Relaxed structures: amorphous Si89Y11 oxynitride with 12% N

A learned potential made each cell by melting and quenching, and set its density. DFT then relaxed only the atoms.

A cell of the glass (N7O46Si26Y3), relaxed in r2SCAN:
82
Lattice="10.5151 0 0 0 10.5151 0 0 0 10.5151" pbc="T T T"
O 7.011 8.4 0.053
Si 2.799 9.98 0.2
N 4.53 9.997 0.213
O 2.197 0.967 0.29
O 10.447 2.739 0.339
O 5.1 4.673 0.522
O 10.363 0.246 0.845
O 9.676 8.339 0.806
O 7.862 3.308 1.034
O 9.277 5.467 1.108
O 1.996 5.933 1.245
N 4.795 7.377 1.153
O 1.877 9.107 1.353
Si 0.203 9.358 1.523
Si 5.359 5.856 1.566
Si 8.136 4.628 1.946
O 6.88 5.62 2.107
O 3.241 2.993 2.281
Y 2.886 7.291 2.59
O 4.359 5.466 2.858
O 0.041 9.185 3.101
O 0.488 2.657 3.179
Si 2.094 2.52 3.386
Si 3.954 3.977 3.412
O 8.657 4.061 3.353
O 2.427 0.935 3.621
O 5.333 3.351 3.974
Si 10.005 3.582 4.105
O 3.138 8.885 4.416
N 2.636 3.769 4.481
O 0.238 4.94 4.47
O 9.091 0.151 4.712
N 2.465 6.486 4.72
Si 10.205 9.497 4.663
Si 2.509 10.361 4.813
O 7.259 1.911 4.863
Si 1.71 5.068 5.215
Si 6.072 2.872 5.317
O 9.648 2.673 5.435
O 9.743 8.192 5.422
O 1.019 10.119 5.356
Si 8.604 1.406 5.585
Si 3.182 7.654 5.62
O 3.528 0.278 5.934
O 6.668 4.229 6.067
O 4.745 7.393 6.057
O 5.203 2.118 6.41
O 1.339 4.966 6.766
O 6.845 8.834 6.841
Si 3.828 1.472 6.967
O 8.337 1.031 7.127
O 2.668 2.516 7.071
O 2.552 8.109 7.052
Y 8.69 7.887 7.169
Si 5.715 7.828 7.296
Si 6.121 4.906 7.408
O 6.708 6.415 7.472
Y 1.174 3.378 8.14
O 4.042 0.694 8.357
N 5.088 4.27 8.387
Si 8.042 0.403 8.608
Si 3.114 8.006 8.572
O 0.55 1.373 8.809
N 4.846 8.093 8.751
N 8.837 9.449 8.835
O 6.466 0.302 9.01
O 2.731 6.594 9.235
O 8.884 4.204 9.324
O 8.917 6.886 9.38
O 2.335 9.162 9.395
Si 5.044 0.743 9.611
O 0.583 5.324 9.629
O 8.43 1.581 9.657
Si 4.5 3.778 9.843
O 2.818 4.07 9.853
Si 9.549 5.529 10.036
Si 8.576 8.41 10.106
O 4.906 2.244 10.212
Si 2.102 5.532 10.245
Si 0.632 1.299 10.382
Si 8.881 2.9 10.365
Si 5.356 8.43 10.462

A cell of the glass (N6O47Si25Y4), relaxed in r2SCAN:
82
Lattice="10.5238 0 0 0 10.5238 0 0 0 10.5238" pbc="T T T"
Si 3.995 3.532 0.063
O 7.672 2.206 0.24
O 5.253 2.516 0.169
O 10.097 3.72 0.168
N 5.743 7.032 0.188
Si 7.42 6.342 0.292
Si 4.231 6.313 0.546
O 4.254 9.286 0.517
N 2.453 2.982 0.597
O 8.355 7.627 0.721
Si 8.21 9.238 0.691
O 1.082 9.921 0.817
Si 8.674 3.414 0.909
O 4.363 4.791 1.065
N 7.844 4.939 1.269
Y 6.149 0.912 1.842
O 3.672 7.166 1.888
Si 4.008 8.806 2.067
Si 2.747 2.358 2.241
O 9.087 2.532 2.212
O 7.972 9.816 2.194
O 4.202 1.636 2.441
Si 1.376 10.27 2.364
O 1.546 1.332 2.542
O 2.703 9.434 2.736
O 5.328 9.241 2.881
Si 7.44 5.095 3.057
O 6.041 4.395 3.247
O 7.392 6.693 3.348
O 2.844 3.503 3.358
O 0.515 5.229 3.376
Y 2.555 5.667 3.398
O 0.243 9.892 3.447
O 6.987 1.832 3.603
Si 8.491 2.487 3.736
Y 7.16 8.636 3.907
N 8.597 4.205 4.123
Y 4.816 3.166 4.456
O 9.422 1.41 4.586
Si 10.046 5.076 4.606
Si 10.171 0.001 4.82
O 2.466 7.091 4.963
O 4.098 5.176 5.142
O 9.652 6.624 5.071
O 9.115 9.262 5.239
O 0.306 4.414 5.926
Si 3.561 6.467 5.946
O 0.745 0.108 6.021
Si 9.634 7.873 6.062
O 4.642 1.982 6.22
O 4.718 7.626 6.243
O 5.619 10.117 6.395
O 7.171 2.226 6.478
O 7.695 4.99 6.848
O 0.518 8.204 6.752
Si 5.816 1.222 6.993
O 2.976 9.46 7.031
O 8.37 7.605 7.074
Si 4.572 9.037 7.056
Si 1.358 9.555 7.115
Si 7.795 3.427 7.371
O 2.92 5.97 7.379
Si 0.04 4.329 7.54
O 9.39 3.19 7.706
Si 8.364 6.14 7.798
O 9.935 5.771 7.97
N 6.016 1.028 8.621
O 5.01 8.694 8.587
N 1.337 4.089 8.705
Si 2.754 5.139 8.723
O 0.934 9.859 8.65
O 6.973 3.58 8.77
O 3.955 4.076 9.064
O 7.696 6.165 9.237
Si 6.477 2.261 9.562
O 0.515 1.534 9.844
O 3.01 6.257 9.961
Si 0.322 10.467 10.011
Si 0.975 3.068 10.12
Si 5.471 8.67 10.109
O 9.314 9.979 10.289
O 6.753 9.589 10.52

A cell of the glass (N6O46Si26Y2), relaxed in r2SCAN:
80
Lattice="10.419 0 0 0 10.419 0 0 0 10.419" pbc="T T T"
O 1.515 8.135 0.114
O 2.248 1.388 0.332
O 3.934 6.798 0.255
Y 8.734 3.188 0.429
O 7.141 10.293 0.433
O 0.978 3.624 0.715
O 5.378 4.644 0.681
Si 5.397 6.265 0.778
Si 0.028 8.098 0.819
O 8.448 5.165 0.95
O 9.686 9.557 0.947
Si 3.732 1.317 0.983
Si 5.522 3.045 1.045
O 7.005 2.718 1.488
Si 8.213 9.844 1.561
O 3.727 10.242 1.749
N 4.167 2.638 1.996
O 7.555 8.532 2.211
O 9.879 2.488 2.309
O 5.549 6.918 2.289
O 0.333 7.548 2.275
Si 0.746 3.542 2.358
O 8.397 0.462 2.809
O 0.287 4.851 3.089
O 3.171 5.104 3.051
O 1.926 2.823 3.216
Si 3.426 3.534 3.23
Si 6.361 8.024 3.161
Si 3.727 9.79 3.298
Si 9.294 1.576 3.532
Y 1.56 6.436 3.54
N 5.321 9.315 3.804
O 2.862 8.488 3.975
O 2.952 0.552 4.144
O 0.177 1.029 4.316
O 8.42 2.503 4.499
O 7.156 7.413 4.46
O 4.299 3.268 4.572
Si 1.602 0.849 5.058
O 9.365 8.733 5.547
Si 5.479 9.826 5.456
O 5.369 1.011 5.55
Si 2.668 8.686 5.645
Si 7.861 8.126 5.736
Si 5.089 2.59 5.786
Si 8.098 3.208 5.911
N 1.394 9.793 5.912
O 8.517 4.755 6.036
O 2.056 7.178 6.034
O 6.508 3.247 6.102
O 6.889 9.371 6.095
O 1.893 2.016 6.151
N 4.151 9.172 6.389
Si 10.346 9.374 6.7
O 8.04 7.101 6.969
O 8.933 2.469 7.059
O 4.197 2.85 7.109
O 0.07 5.789 7.17
Si 8.851 5.729 7.268
Si 2.809 2.148 7.511
Si 1.199 6.883 7.459
O 9.532 0.047 7.553
O 0.421 8.258 7.773
Si 4.134 9.811 8.028
O 3.14 0.662 8.056
Si 9.131 1.443 8.294
O 2.224 6.492 8.63
O 5.626 10.191 8.563
O 2.099 2.996 8.683
O 8.411 5.326 8.785
O 7.603 1.536 9.01
O 3.518 8.723 9.007
N 10.158 1.947 9.492
Si 6.345 0.711 9.702
Si 2.797 7.519 9.779
Si 1.253 2.435 9.973
Si 8.213 6.21 10.216
O 9.404 7.311 10.236
O 6.664 6.779 10.281
N 5.102 1.688 10.369

A cell of the glass (N6O45Si24Y4), relaxed in r2SCAN:
79
Lattice="10.3955 0 0 0 10.3955 0 0 0 10.3955" pbc="T T T"
Si 4.861 0.828 0.21
O 6.208 1.73 0.152
Si 6.264 3.356 0.218
O 5.208 9.637 0.312
O 4.734 3.856 0.405
Si 2.49 7.213 0.894
O 3.477 5.956 0.993
O 2.12 3.642 1.054
Si 3.53 4.401 1.325
Si 9.892 7.15 1.299
O 4.084 1.332 1.545
O 1.049 6.715 1.471
N 7.173 3.768 1.584
O 9.93 3.972 1.605
O 9.626 8.617 1.765
O 3.071 8.376 1.875
O 0.632 1.59 2.015
Si 0.878 3.144 2.003
Si 8.555 4.518 2.231
O 8.772 6.166 2.169
Y 9.605 0.119 2.638
O 7.92 1.328 2.664
O 5.59 7.86 2.769
Si 7.09 2.628 2.978
O 3.779 4.327 2.951
Si 4.191 8.566 3.079
Si 4.35 1.326 3.181
O 1.229 3.721 3.539
O 4.373 10.14 3.491
N 5.614 2.352 3.735
O 3.022 1.989 3.947
N 8.06 3.915 3.851
Y 7.252 7.223 3.896
Si 2.77 3.643 4.042
O 8.346 8.998 4.172
O 3.622 7.911 4.488
O 10.224 0.202 4.811
Y 5.475 3.956 5.387
Si 8.627 4.369 5.399
O 5.488 6.203 5.37
Si 9.169 9.518 5.448
N 8.623 6.022 5.488
N 3.159 4.209 5.556
Si 4.618 7.555 5.717
O 5.832 8.711 5.782
Y 1.118 1.579 5.917
O 10.057 3.69 5.959
O 10.046 8.303 6.115
O 7.534 3.654 6.57
N 8.061 10.161 6.601
Si 9.444 6.895 6.664
O 5.512 0.864 6.823
O 2.877 0.961 6.827
Si 6.387 9.868 6.811
O 3.753 7.638 7.102
Si 3.077 4.134 7.227
O 0.29 5.959 7.263
Si 0.161 4.362 7.409
O 10.346 0.946 7.511
O 4.331 3.069 7.514
Si 4.172 1.391 7.614
O 1.574 3.6 7.667
O 8.431 7.308 7.879
Si 8.931 0.402 7.97
Si 7.945 3.266 8.175
O 3.383 5.389 8.2
O 6.142 9.332 8.309
O 9.39 3.966 8.446
O 8.033 1.688 8.455
Si 3.594 6.962 8.581
O 9.057 9.613 9.1
O 4.082 1.046 9.196
O 6.859 3.897 9.188
Si 8.629 8.047 9.308
O 4.98 7.248 9.371
O 2.467 7.518 9.65
Si 5.863 8.559 9.69
O 9.635 7.056 10.098
O 7.284 8.03 10.219

A cell of the glass (N7O46Si26Y3), relaxed in r2SCAN:
82
Lattice="10.5151 0 0 0 10.5151 0 0 0 10.5151" pbc="T T T"
O 8.36 8.066 0.024
O 1.253 1.143 0.051
Si 7.948 1.428 0.053
O 9.534 5.727 0.163
Si 4.391 2.712 0.459
O 8.989 0.072 0.58
O 1.69 6.182 0.679
Si 8.147 6.553 0.698
Y 4.936 9.933 0.709
N 2.581 9.457 0.768
O 3.142 3.615 0.956
Si 0.271 5.346 1.091
O 7.957 2.547 1.236
O 0.641 3.777 1.241
Si 1.598 0.182 1.439
O 5.03 1.987 1.774
Si 1.951 3.17 2.008
N 7.93 6.473 2.312
N 0.456 9.738 2.293
N 2.133 1.481 2.447
Si 9.506 10.474 2.365
O 0.008 5.905 2.587
Si 8.295 2.526 2.843
Y 1.811 7.8 2.765
O 9.576 1.51 2.869
O 3.789 8.529 3.098
O 8.288 9.842 3.203
Si 5.427 2.383 3.347
Si 8.966 5.66 3.271
O 5.457 4.018 3.419
O 8.707 3.995 3.364
N 2.226 3.628 3.638
N 6.966 1.663 3.685
Si 2.605 1.983 4.044
O 5.393 6.73 4.136
O 5.939 9.506 4.114
O 4.221 1.761 4.259
O 1.937 6.315 4.348
Si 7.217 10.494 4.283
Si 4.804 8.286 4.351
Si 5.281 5.182 4.584
O 9.241 6.142 4.804
Si 2.301 4.85 4.864
O 1.828 1.538 5.41
O 3.882 4.886 5.356
O 6.473 4.84 5.623
O 4.172 8.39 5.811
O 7.806 10.478 5.817
N 1.419 4.116 6.242
Si 9.355 6.75 6.286
O 9.218 8.351 6.312
Si 1.209 2.436 6.626
O 10.138 2.073 6.934
O 0.246 6.411 7.04
Si 8.065 9.308 6.97
Si 7.105 4.9 7.082
O 8.205 6.058 7.2
O 6.737 8.495 7.207
O 7.796 3.477 7.428
Si 0.813 5.003 7.577
Y 4.857 7.892 7.779
Si 9.204 2.898 8.012
O 1.978 2.171 8.068
O 5.859 5.311 8.106
O 10.178 4.153 8.359
O 8.673 9.798 8.456
O 1.971 5.189 8.714
O 2.33 10.202 8.681
O 2.464 7.665 9.139
Si 2.305 1.189 9.301
O 8.778 2.032 9.309
O 4.975 8.814 9.626
Si 5.618 5.195 9.732
Si 2.583 6.189 9.794
O 0.259 8.934 9.829
Si 1.901 9.063 9.778
Si 9.197 9.275 9.902
O 3.787 1.527 10
O 4.178 5.947 9.966
O 5.437 3.655 10.188
O 6.561 0.718 10.399
O 6.858 5.929 10.391

A cell of the glass (N6O46Si26Y2), relaxed in r2SCAN:
80
Lattice="10.419 0 0 0 10.419 0 0 0 10.419" pbc="T T T"
Y 0.202 9.24 0.047
O 9.832 0.799 0.446
O 2.337 1.373 0.377
Si 4.969 4.134 0.406
Si 3.416 0.216 0.465
O 3.37 4.42 0.64
O 4.975 0.537 0.826
O 6.847 7.169 0.837
O 7.303 1.791 0.884
Si 8.808 1.608 1.391
O 9.533 3.089 1.519
O 2.85 9.437 1.532
O 8.951 8.434 1.817
O 5.656 4.092 1.896
Si 8.047 7.027 1.927
Si 2.474 4.462 2.003
O 1.013 5.165 1.955
O 8.907 5.637 2.009
Si 9.992 4.449 2.342
O 2.054 2.969 2.49
O 0.561 9.59 2.579
O 8.671 0.585 2.652
Si 9.358 9.572 2.949
Si 2.156 9.67 3.005
O 3.547 4.997 3.144
Si 4.901 4.066 3.333
O 7.415 7.198 3.405
O 2.606 0.672 3.535
Si 2.772 2.234 3.733
O 4.352 2.566 3.672
O 10.161 3.843 3.861
O 2.475 8.72 4.284
O 5.886 4.417 4.548
N 8.993 9.106 4.534
O 10.154 1.214 4.664
Si 8.143 7.602 4.794
Si 0.244 2.749 4.975
N 1.998 2.739 5.188
O 9.17 6.38 5.201
Si 9.654 10.345 5.607
O 1.174 7.162 5.77
Si 1.852 8.618 5.815
O 6.974 7.67 5.897
O 0.717 9.765 6.028
Si 5.98 3.864 6.093
O 7.183 2.818 6.337
O 9.863 3.089 6.335
Si 10.226 6.617 6.419
O 4.503 3.239 6.469
N 8.545 0.532 6.726
Si 2.959 2.71 6.659
O 6.482 5.158 6.917
Si 8.599 2.302 6.993
O 4.73 6.971 7.023
Si 6.333 6.756 7.06
O 2.949 1.192 7.286
O 9.438 7.756 7.282
N 2.801 8.762 7.273
O 0.248 5.407 7.356
O 2.218 3.66 7.738
Si 3.629 7.428 8.115
Si 2.54 10.255 8.126
Si 1.467 5.001 8.372
O 2.524 6.261 8.44
Si 8.164 0.524 8.46
N 7.074 7.213 8.566
N 8.847 2.085 8.661
Si 8.67 7.856 8.716
O 1.055 0.011 8.764
O 6.607 0.595 9.054
O 8.685 9.498 9.071
O 3.523 9.984 9.393
O 4.564 7.582 9.499
Y 0.623 2.246 9.628
O 0.85 4.392 9.692
O 5.635 5.297 9.949
Si 6.009 6.866 9.877
O 9.672 7.391 9.867
O 5.255 2.773 10.002
Si 6.05 1.396 10.364
